Relaxed structures from a DFT study of interstitial H at the Si core of the Frank partial of vacancy type in SiC (P63mc)

They can include metastable forms and reference structures, such as a clean host or a free molecule. Learned potentials proposed many of the starting structures, and made any amorphous part.

The defect in the perfect supercell (C384HSi384, charge -1), relaxed in r2SCAN:
769
Lattice="15.992 -20.1532 0 15.992 20.1532 0 0 0 12.3107" pbc="T T T"
C 16.002 -18.279 0.005
Si 17.786 -17.635 0.004
C 17.767 -15.743 0.008
Si 15.99 -15.118 0.008
C 10.66 -13.228 0.001
C 15.991 -13.231 0.002
C 21.323 -13.227 0.002
Si 14.214 -12.598 0.001
Si 19.546 -12.597 0.002
Si 15.993 -10.079 -0.001
C 10.661 -8.19 0.001
C 15.992 -8.191 0
C 21.322 -8.19 -0.001
Si 7.108 -7.56 0.001
Si 12.438 -7.559 0.001
Si 17.768 -7.56 0
Si 23.098 -7.559 0
C 7.107 -5.665 0.004
C 12.437 -5.665 0.003
C 17.767 -5.665 0.002
C 23.097 -5.664 0.002
Si 5.332 -5.042 0.004
Si 10.661 -5.04 0.003
Si 15.99 -5.04 0.002
Si 21.319 -5.04 0.001
Si 26.647 -5.042 0.003
C 5.334 -3.153 0.003
C 10.662 -3.152 0.002
C 15.991 -3.152 0
C 21.32 -3.151 -0.001
Si 3.56 -2.521 0.002
Si 8.886 -2.52 0.002
Si 14.215 -2.52 0.001
Si 19.543 -2.52 -0.001
C 3.563 -0.627 0
C 8.888 -0.626 -0.001
C 30.197 -0.576 0.017
Si 0.149 -0.005 0.029
Si 5.341 0 0
Si 10.664 -0.001 -0.001
Si 26.639 0.005 -0.001
C 5.335 1.887 0.003
C 10.663 1.887 0.001
C 15.991 1.887 -0.001
Si 7.112 2.518 0.003
Si 12.438 2.519 0.001
Si 17.767 2.518 -0.001
Si 28.419 2.516 0.002
C 7.107 4.413 0.005
C 12.437 4.414 0.003
C 17.766 4.413 0.002
C 23.095 4.413 0.003
C 28.425 4.408 0.006
Si 5.331 5.038 0.005
Si 10.66 5.037 0.003
Si 15.99 5.037 0.002
Si 21.319 5.037 0.002
Si 26.648 5.037 0.004
C 10.661 6.926 0.001
C 15.991 6.927 0
C 21.321 6.926 0
Si 8.885 7.557 0.001
Si 14.214 7.558 0
Si 19.545 7.557 0
Si 24.875 7.557 0
C 15.992 11.967 0
C 21.323 11.963 0
Si 12.438 12.596 0
Si 17.768 12.595 0.001
C 12.435 14.495 0.002
C 17.766 14.494 0.005
Si 15.989 15.114 0.003
C 15.995 17.018 -0.001
Si 15.105 -17.636 1.549
C 15.101 -15.745 1.546
Si 13.323 -15.118 1.544
Si 18.657 -15.116 1.546
C 13.326 -13.231 1.54
C 18.657 -13.228 1.541
Si 11.549 -12.597 1.54
Si 16.881 -12.597 1.54
C 11.551 -10.703 1.537
C 16.881 -10.703 1.537
C 22.212 -10.702 1.537
Si 7.996 -10.078 1.537
Si 13.327 -10.079 1.538
Si 18.658 -10.078 1.538
C 7.996 -8.19 1.539
C 13.327 -8.19 1.539
C 18.657 -8.19 1.539
C 23.987 -8.189 1.538
Si 9.773 -7.559 1.54
Si 15.103 -7.559 1.539
Si 20.433 -7.559 1.539
Si 25.763 -7.559 1.538
C 9.772 -5.665 1.542
C 15.102 -5.665 1.541
C 20.432 -5.664 1.541
C 25.761 -5.664 1.541
Si 7.996 -5.04 1.542
Si 13.325 -5.04 1.541
Si 18.655 -5.04 1.54
Si 23.984 -5.04 1.54
C 2.671 -3.154 1.542
C 7.998 -3.152 1.541
C 13.327 -3.152 1.54
C 18.656 -3.152 1.538
C 23.985 -3.151 1.537
C 29.325 -3.123 1.524
Si 6.223 -2.52 1.542
Si 11.551 -2.52 1.54
Si 16.879 -2.52 1.538
Si 22.207 -2.52 1.537
Si 27.534 -2.517 1.535
C 6.225 -0.626 1.539
C 11.552 -0.626 1.538
C 16.88 -0.626 1.536
C 22.208 -0.626 1.534
C 27.53 -0.625 1.535
Si 2.696 0.003 1.548
Si 8.001 -0.001 1.539
Si 13.328 -0.001 1.538
Si 18.656 -0.001 1.536
Si 23.981 0.001 1.535
C 2.674 1.888 1.545
C 7.999 1.887 1.541
C 13.327 1.888 1.539
C 18.655 1.888 1.537
C 23.984 1.888 1.536
C 29.317 1.887 1.54
Si 4.45 2.521 1.544
Si 9.775 2.518 1.541
Si 15.103 2.518 1.538
Si 20.431 2.519 1.537
Si 25.757 2.521 1.54
C 4.442 4.414 1.545
C 9.772 4.413 1.542
C 15.101 4.413 1.541
C 20.431 4.413 1.541
C 25.76 4.414 1.543
Si 7.996 5.037 1.543
Si 13.325 5.037 1.541
Si 18.654 5.037 1.54
Si 23.983 5.038 1.541
C 7.996 6.926 1.54
C 13.326 6.927 1.539
C 18.656 6.926 1.539
C 23.986 6.926 1.539
Si 6.22 7.557 1.54
Si 11.55 7.557 1.539
Si 16.88 7.557 1.539
Si 22.209 7.557 1.539
C 11.551 9.453 1.536
C 16.881 9.452 1.536
C 22.212 9.451 1.537
Si 7.997 10.075 1.537
Si 13.327 10.077 1.536
Si 18.658 10.076 1.536
C 13.327 11.967 1.538
C 18.657 11.965 1.539
Si 15.102 12.596 1.539
Si 20.435 12.593 1.54
C 15.101 14.495 1.542
C 20.434 14.488 1.543
Si 13.327 15.121 1.536
Si 18.66 15.11 1.544
C 0.92 -0.638 1.568
Si 29.283 0.012 1.598
Si 16.892 17.623 1.551
C 15.996 -18.266 3.083
Si 17.776 -17.634 3.085
C 17.767 -15.741 3.085
Si 15.991 -15.117 3.085
C 10.66 -13.227 3.079
C 15.991 -13.229 3.079
C 21.323 -13.227 3.08
Si 14.214 -12.597 3.079
Si 19.546 -12.597 3.08
C 8.885 -10.702 3.076
C 14.216 -10.703 3.076
C 19.547 -10.703 3.076
Si 10.662 -10.078 3.076
Si 15.993 -10.079 3.076
Si 21.323 -10.078 3.076
C 10.661 -8.19 3.078
C 15.992 -8.19 3.078
C 21.322 -8.19 3.077
Si 7.108 -7.559 3.079
Si 12.438 -7.559 3.078
Si 17.768 -7.559 3.078
Si 23.098 -7.559 3.077
C 7.107 -5.665 3.082
C 12.437 -5.665 3.081
C 17.767 -5.665 3.08
C 23.096 -5.664 3.079
Si 5.331 -5.041 3.082
Si 10.661 -5.04 3.081
Si 15.99 -5.04 3.08
Si 21.319 -5.04 3.079
Si 26.649 -5.039 3.078
C 5.334 -3.152 3.081
C 10.662 -3.152 3.079
C 15.991 -3.152 3.078
C 21.32 -3.152 3.076
C 26.653 -3.15 3.074
Si 3.561 -2.521 3.083
Si 8.887 -2.52 3.08
Si 14.215 -2.52 3.078
Si 19.543 -2.52 3.077
Si 24.873 -2.519 3.075
C 3.568 -0.626 3.084
C 8.888 -0.626 3.077
C 14.216 -0.626 3.076
C 19.544 -0.626 3.074
C 24.873 -0.624 3.072
C 30.214 -0.625 3.084
Si 0.007 0.004 3.09
Si 5.343 0 3.081
Si 10.664 -0.001 3.077
Si 15.992 -0.001 3.075
Si 21.32 0 3.074
Si 26.644 0.003 3.08
C 5.336 1.887 3.082
C 10.663 1.888 3.079
C 15.991 1.888 3.077
C 21.319 1.888 3.075
C 26.649 1.889 3.076
Si 7.112 2.518 3.081
Si 12.438 2.519 3.079
Si 17.767 2.519 3.077
Si 23.095 2.519 3.076
Si 28.424 2.521 3.083
C 7.107 4.413 3.083
C 12.437 4.414 3.081
C 17.766 4.413 3.079
C 23.095 4.413 3.08
C 28.425 4.413 3.084
Si 5.331 5.037 3.083
Si 10.66 5.037 3.081
Si 15.99 5.037 3.079
Si 21.318 5.037 3.079
Si 26.648 5.038 3.082
C 10.661 6.926 3.079
C 15.991 6.926 3.078
C 21.321 6.926 3.078
Si 8.885 7.557 3.079
Si 14.214 7.558 3.078
Si 19.544 7.557 3.077
Si 24.875 7.557 3.078
C 8.886 9.452 3.076
C 14.216 9.453 3.075
C 19.546 9.452 3.075
Si 10.663 10.076 3.075
Si 15.993 10.076 3.075
Si 21.323 10.075 3.076
C 10.662 11.966 3.076
C 15.992 11.966 3.077
C 21.323 11.964 3.078
Si 12.438 12.598 3.076
Si 17.769 12.594 3.079
C 12.438 14.497 3.076
C 17.767 14.489 3.082
Si 15.991 15.11 3.084
C 15.993 17.001 3.081
Si 14.22 17.636 3.08
Si 15.102 -17.632 4.623
C 15.1 -15.74 4.623
Si 13.323 -15.115 4.622
Si 18.657 -15.116 4.623
C 13.325 -13.228 4.618
C 18.657 -13.228 4.619
Si 11.548 -12.596 4.617
Si 16.881 -12.597 4.618
C 11.55 -10.702 4.615
C 16.881 -10.703 4.615
C 22.212 -10.702 4.615
Si 7.996 -10.078 4.615
Si 13.327 -10.078 4.615
Si 18.658 -10.078 4.615
C 7.996 -8.19 4.617
C 13.327 -8.19 4.617
C 18.657 -8.19 4.616
C 23.988 -8.189 4.615
Si 9.773 -7.559 4.617
Si 15.103 -7.559 4.617
Si 20.433 -7.559 4.616
Si 25.764 -7.559 4.615
C 9.772 -5.665 4.62
C 15.102 -5.665 4.619
C 20.431 -5.665 4.618
C 25.763 -5.664 4.617
Si 7.996 -5.04 4.62
Si 13.326 -5.04 4.619
Si 18.655 -5.04 4.618
Si 23.985 -5.04 4.617
C 2.667 -3.151 4.619
C 7.998 -3.152 4.619
C 13.327 -3.152 4.617
C 18.655 -3.152 4.616
C 23.986 -3.151 4.614
C 29.318 -3.151 4.612
Si 6.223 -2.52 4.62
Si 11.551 -2.52 4.618
Si 16.879 -2.52 4.616
Si 22.208 -2.519 4.614
Si 27.54 -2.519 4.614
C 0.894 -0.626 4.619
C 6.226 -0.626 4.618
C 11.552 -0.626 4.615
C 16.88 -0.626 4.614
C 22.209 -0.625 4.612
C 27.542 -0.625 4.611
Si 2.672 0.001 4.62
Si 8.002 0 4.617
Si 13.328 -0.001 4.615
Si 18.655 -0.001 4.613
Si 23.983 0.001 4.612
Si 29.316 0.003 4.62
C 2.67 1.887 4.621
C 8 1.888 4.619
C 13.327 1.888 4.617
C 18.654 1.888 4.614
C 23.984 1.888 4.613
C 29.318 1.889 4.617
Si 4.446 2.518 4.62
Si 9.775 2.518 4.619
Si 15.103 2.518 4.616
Si 20.43 2.519 4.614
Si 25.758 2.521 4.615
C 4.441 4.413 4.622
C 9.772 4.413 4.62
C 15.101 4.413 4.619
C 20.43 4.413 4.618
C 25.76 4.414 4.621
Si 7.996 5.037 4.621
Si 13.325 5.037 4.619
Si 18.654 5.037 4.618
Si 23.983 5.038 4.619
C 7.996 6.926 4.618
C 13.326 6.927 4.617
C 18.656 6.926 4.617
C 23.986 6.926 4.617
Si 6.22 7.557 4.618
Si 11.55 7.557 4.617
Si 16.879 7.557 4.616
Si 22.209 7.557 4.616
C 11.551 9.452 4.614
C 16.881 9.452 4.614
C 22.212 9.451 4.614
Si 7.997 10.075 4.615
Si 13.327 10.076 4.614
Si 18.658 10.075 4.615
C 13.326 11.966 4.614
C 18.657 11.964 4.617
Si 15.103 12.595 4.617
Si 20.434 12.594 4.618
C 15.101 14.489 4.621
C 20.433 14.489 4.621
Si 13.325 15.113 4.619
Si 18.657 15.113 4.621
Si 16.885 17.633 4.621
C 24.874 -0.625 6.149
C 30.211 -0.626 6.15
Si 26.648 0.001 6.147
C 15.993 -18.266 6.158
Si 17.772 -17.637 6.159
C 17.766 -15.742 6.162
Si 15.99 -15.116 6.161
C 10.66 -13.227 6.156
C 15.991 -13.228 6.158
C 21.323 -13.228 6.157
Si 14.214 -12.597 6.157
Si 19.546 -12.597 6.157
C 8.885 -10.702 6.153
C 14.216 -10.703 6.154
C 19.547 -10.703 6.154
Si 10.662 -10.078 6.154
Si 15.993 -10.079 6.154
Si 21.323 -10.078 6.154
C 10.661 -8.19 6.156
C 15.992 -8.19 6.156
C 21.322 -8.19 6.155
Si 7.108 -7.559 6.156
Si 12.438 -7.559 6.156
Si 17.768 -7.559 6.156
Si 23.098 -7.559 6.155
C 7.107 -5.664 6.159
C 12.437 -5.665 6.158
C 17.767 -5.665 6.157
C 23.097 -5.664 6.156
Si 5.331 -5.041 6.159
Si 10.661 -5.04 6.158
Si 15.99 -5.04 6.157
Si 21.32 -5.04 6.156
Si 26.649 -5.042 6.156
C 5.332 -3.152 6.158
C 10.662 -3.152 6.157
C 15.991 -3.152 6.155
C 21.32 -3.152 6.153
C 26.65 -3.152 6.152
Si 3.558 -2.52 6.158
Si 8.887 -2.52 6.157
Si 14.215 -2.52 6.156
Si 19.543 -2.52 6.154
Si 24.873 -2.52 6.152
C 3.559 -0.626 6.156
C 8.889 -0.626 6.155
C 14.216 -0.626 6.154
C 19.544 -0.626 6.151
Si 0.005 0.001 6.157
Si 5.337 -0.001 6.156
Si 10.665 -0.001 6.155
Si 15.992 -0.001 6.153
Si 21.319 0 6.15
C 5.334 1.887 6.158
C 10.663 1.887 6.156
C 15.991 1.888 6.154
C 21.318 1.888 6.152
C 26.65 1.888 6.152
Si 7.111 2.518 6.158
Si 12.439 2.519 6.156
Si 17.767 2.519 6.154
Si 23.094 2.519 6.152
Si 28.427 2.521 6.154
C 7.107 4.413 6.16
C 12.437 4.414 6.158
C 17.766 4.413 6.157
C 23.095 4.413 6.158
C 28.425 4.414 6.161
Si 5.33 5.037 6.16
Si 10.66 5.037 6.159
Si 15.99 5.037 6.157
Si 21.318 5.037 6.157
Si 26.648 5.039 6.159
C 10.661 6.926 6.156
C 15.991 6.927 6.156
C 21.321 6.926 6.155
Si 8.884 7.557 6.156
Si 14.214 7.558 6.155
Si 19.544 7.557 6.155
Si 24.875 7.557 6.155
C 8.885 9.451 6.153
C 14.216 9.453 6.153
C 19.546 9.452 6.153
Si 10.662 10.075 6.153
Si 15.993 10.075 6.153
Si 21.323 10.075 6.154
C 10.661 11.964 6.154
C 15.992 11.964 6.155
C 21.323 11.964 6.156
Si 12.437 12.594 6.154
Si 17.769 12.594 6.156
C 12.435 14.489 6.157
C 17.767 14.49 6.16
Si 15.991 15.112 6.159
C 15.992 17.002 6.157
Si 14.216 17.633 6.151
Si 15.101 -17.634 7.692
C 15.1 -15.741 7.701
Si 13.323 -15.116 7.699
Si 18.657 -15.117 7.7
C 13.325 -13.229 7.696
C 18.657 -13.229 7.697
Si 11.548 -12.596 7.695
Si 16.88 -12.597 7.696
C 11.551 -10.702 7.692
C 16.881 -10.703 7.693
C 22.212 -10.702 7.693
Si 7.996 -10.078 7.693
Si 13.327 -10.078 7.693
Si 18.658 -10.079 7.693
C 7.996 -8.19 7.695
C 13.327 -8.19 7.695
C 18.657 -8.19 7.694
C 23.987 -8.19 7.693
Si 9.773 -7.559 7.695
Si 15.103 -7.559 7.695
Si 20.433 -7.559 7.694
Si 25.763 -7.56 7.693
C 9.772 -5.664 7.697
C 15.102 -5.665 7.697
C 20.432 -5.664 7.696
C 25.761 -5.665 7.695
Si 7.996 -5.04 7.697
Si 13.326 -5.04 7.697
Si 18.655 -5.04 7.696
Si 23.984 -5.041 7.695
C 2.667 -3.151 7.697
C 7.998 -3.152 7.696
C 13.327 -3.152 7.695
C 18.656 -3.152 7.693
C 23.984 -3.152 7.691
C 29.316 -3.152 7.689
Si 6.223 -2.52 7.696
Si 11.551 -2.52 7.695
Si 16.879 -2.52 7.694
Si 22.207 -2.52 7.691
Si 27.538 -2.521 7.688
C 0.891 -0.627 7.696
C 6.224 -0.626 7.693
C 11.552 -0.625 7.693
C 16.88 -0.625 7.691
C 22.206 -0.626 7.688
C 27.539 -0.626 7.685
Si 2.67 0 7.693
Si 8.001 -0.001 7.694
Si 13.328 -0.001 7.693
Si 18.656 -0.001 7.691
Si 23.979 0.001 7.684
Si 29.313 0.004 7.677
C 2.668 1.887 7.697
C 7.999 1.887 7.696
C 13.327 1.888 7.694
C 18.655 1.888 7.692
C 23.982 1.888 7.689
C 29.317 1.888 7.69
Si 4.445 2.519 7.698
Si 9.775 2.518 7.696
Si 15.103 2.518 7.694
Si 20.43 2.518 7.692
Si 25.756 2.522 7.69
C 4.441 4.413 7.7
C 9.772 4.413 7.698
C 15.102 4.413 7.697
C 20.43 4.413 7.696
C 25.76 4.414 7.697
Si 7.995 5.037 7.698
Si 13.325 5.037 7.697
Si 18.654 5.037 7.696
Si 23.983 5.038 7.696
C 7.996 6.926 7.696
C 13.326 6.927 7.695
C 18.656 6.926 7.694
C 23.986 6.926 7.694
Si 6.22 7.557 7.696
Si 11.55 7.557 7.695
Si 16.879 7.557 7.694
Si 22.209 7.557 7.694
C 11.551 9.452 7.692
C 16.881 9.452 7.692
C 22.211 9.451 7.692
Si 7.996 10.075 7.692
Si 13.327 10.076 7.692
Si 18.658 10.075 7.692
C 13.326 11.966 7.694
C 18.657 11.964 7.695
Si 15.103 12.594 7.694
Si 20.434 12.594 7.695
C 15.101 14.49 7.698
C 20.433 14.489 7.698
Si 13.324 15.112 7.694
Si 18.658 15.112 7.698
Si 16.884 17.633 7.693
C 15.993 -18.267 9.233
Si 17.775 -17.635 9.236
C 17.766 -15.742 9.24
Si 15.99 -15.117 9.238
C 10.66 -13.228 9.234
C 15.991 -13.23 9.236
C 21.323 -13.228 9.235
Si 14.214 -12.597 9.234
Si 19.546 -12.597 9.235
C 8.885 -10.702 9.231
C 14.216 -10.703 9.232
C 19.547 -10.703 9.232
Si 10.662 -10.078 9.232
Si 15.993 -10.079 9.232
Si 21.323 -10.078 9.232
C 10.661 -8.19 9.233
C 15.992 -8.19 9.233
C 21.322 -8.19 9.232
Si 7.108 -7.559 9.234
Si 12.438 -7.559 9.234
Si 17.768 -7.559 9.233
Si 23.098 -7.559 9.233
C 7.107 -5.664 9.237
C 12.437 -5.665 9.236
C 17.767 -5.665 9.235
C 23.096 -5.664 9.235
Si 5.331 -5.041 9.237
Si 10.661 -5.04 9.236
Si 15.99 -5.04 9.235
Si 21.319 -5.04 9.234
Si 26.647 -5.043 9.233
C 5.333 -3.152 9.236
C 10.662 -3.152 9.235
C 15.991 -3.151 9.233
C 21.32 -3.152 9.232
C 26.648 -3.154 9.228
Si 3.56 -2.521 9.233
Si 8.886 -2.52 9.235
Si 14.215 -2.52 9.233
Si 19.543 -2.52 9.232
Si 24.869 -2.521 9.228
C 3.562 -0.627 9.229
C 8.888 -0.626 9.232
C 14.216 -0.626 9.231
C 19.544 -0.626 9.229
C 24.865 -0.626 9.222
C 30.209 -0.631 9.218
Si 0.005 0.004 9.229
Si 5.34 -0.001 9.232
Si 10.664 -0.001 9.232
Si 15.992 -0.001 9.231
Si 21.319 0 9.228
Si 26.631 0.004 9.211
C 5.335 1.887 9.235
C 10.663 1.887 9.234
C 15.991 1.887 9.232
C 21.319 1.888 9.23
C 26.645 1.888 9.228
Si 7.111 2.518 9.235
Si 12.439 2.518 9.234
Si 17.767 2.518 9.232
Si 23.095 2.519 9.23
Si 28.419 2.519 9.221
C 7.106 4.413 9.238
C 12.437 4.414 9.236
C 17.766 4.413 9.235
C 23.095 4.413 9.235
C 28.425 4.41 9.239
Si 5.33 5.037 9.238
Si 10.66 5.037 9.236
Si 15.99 5.037 9.235
Si 21.318 5.037 9.235
Si 26.647 5.038 9.236
C 10.661 6.926 9.234
C 15.991 6.926 9.233
C 21.321 6.926 9.233
Si 8.884 7.557 9.234
Si 14.214 7.557 9.233
Si 19.544 7.557 9.233
Si 24.875 7.557 9.233
C 8.886 9.452 9.231
C 14.216 9.453 9.23
C 19.546 9.452 9.231
Si 10.662 10.076 9.231
Si 15.993 10.075 9.231
Si 21.323 10.075 9.231
C 10.661 11.965 9.232
C 15.992 11.966 9.233
C 21.323 11.964 9.233
Si 12.437 12.595 9.233
Si 17.769 12.594 9.234
C 12.436 14.494 9.237
C 17.767 14.49 9.237
Si 15.991 15.11 9.235
C 15.992 17.002 9.233
Si 14.217 17.627 9.219
Si 29.22 -0.004 10.656
Si 15.107 -17.634 10.766
C 15.098 -15.747 10.781
Si 13.321 -15.118 10.777
Si 18.657 -15.117 10.777
C 13.325 -13.231 10.773
C 18.657 -13.229 10.775
Si 11.548 -12.597 10.772
Si 16.881 -12.597 10.774
C 11.551 -10.703 10.77
C 16.881 -10.704 10.771
C 22.212 -10.702 10.77
Si 7.997 -10.078 10.77
Si 13.327 -10.079 10.771
Si 18.658 -10.078 10.771
C 7.996 -8.19 10.772
C 13.327 -8.19 10.772
C 18.657 -8.19 10.772
C 23.987 -8.189 10.771
Si 9.773 -7.559 10.773
Si 15.103 -7.559 10.773
Si 20.433 -7.559 10.772
Si 25.763 -7.559 10.771
C 9.772 -5.665 10.775
C 15.102 -5.665 10.774
C 20.432 -5.664 10.774
C 25.762 -5.664 10.774
Si 7.996 -5.041 10.775
Si 13.326 -5.04 10.774
Si 18.655 -5.04 10.774
Si 23.984 -5.04 10.773
C 2.67 -3.152 10.773
C 7.998 -3.152 10.774
C 13.327 -3.152 10.773
C 18.656 -3.152 10.771
C 23.985 -3.151 10.77
C 29.317 -3.135 10.767
Si 6.223 -2.52 10.774
Si 11.551 -2.52 10.773
Si 16.879 -2.52 10.771
Si 22.207 -2.519 10.77
Si 27.525 -2.53 10.766
C 0.902 -0.631 10.765
C 6.224 -0.626 10.771
C 11.552 -0.626 10.771
C 16.88 -0.626 10.769
C 22.208 -0.626 10.767
C 27.501 -0.637 10.758
Si 2.686 0.003 10.768
Si 8.001 -0.001 10.771
Si 13.328 -0.001 10.771
Si 18.656 -0.001 10.769
Si 23.981 0.001 10.766
C 2.671 1.887 10.773
C 7.999 1.887 10.774
C 13.327 1.888 10.772
C 18.655 1.888 10.77
C 23.983 1.888 10.768
C 29.31 1.874 10.765
Si 4.448 2.52 10.774
Si 9.775 2.518 10.774
Si 15.103 2.518 10.772
Si 20.431 2.518 10.77
Si 25.755 2.52 10.768
C 4.441 4.413 10.778
C 9.772 4.413 10.775
C 15.101 4.413 10.774
C 20.43 4.413 10.774
C 25.76 4.413 10.776
Si 7.996 5.037 10.776
Si 13.325 5.037 10.774
Si 18.654 5.037 10.773
Si 23.983 5.037 10.774
C 7.996 6.926 10.773
C 13.326 6.927 10.772
C 18.656 6.926 10.772
C 23.986 6.926 10.772
Si 6.22 7.557 10.773
Si 11.55 7.557 10.772
Si 16.88 7.557 10.772
Si 22.209 7.557 10.772
C 11.551 9.452 10.769
C 16.881 9.452 10.77
C 22.212 9.451 10.77
Si 7.997 10.075 10.77
Si 13.327 10.076 10.769
Si 18.658 10.076 10.77
C 13.326 11.967 10.771
C 18.657 11.966 10.773
Si 15.103 12.595 10.772
Si 20.435 12.594 10.773
C 15.101 14.494 10.776
C 20.434 14.489 10.776
Si 13.325 15.114 10.775
Si 18.659 15.112 10.774
Si 16.892 17.627 10.765
H 30.386 0.471 11.999
C 8.885 -10.702 12.309
C 14.216 -10.704 12.309
C 19.547 -10.703 12.309
Si 10.662 -10.079 12.309
Si 21.324 -10.078 12.309
C 26.649 -3.152 12.309
Si 24.869 -2.52 12.309
C 14.216 -0.626 12.309
C 19.544 -0.625 12.307
C 24.871 -0.625 12.305
Si 15.992 -0.001 12.309
Si 21.32 0 12.306
C 21.319 1.888 12.308
C 26.646 1.888 12.307
Si 23.095 2.518 12.308
C 8.886 9.452 12.309
C 14.216 9.453 12.308
C 19.547 9.452 12.308
Si 10.662 10.076 12.308
Si 15.993 10.076 12.309
Si 21.324 10.075 12.309
C 10.661 11.966 12.309
Si 14.227 17.616 12.289
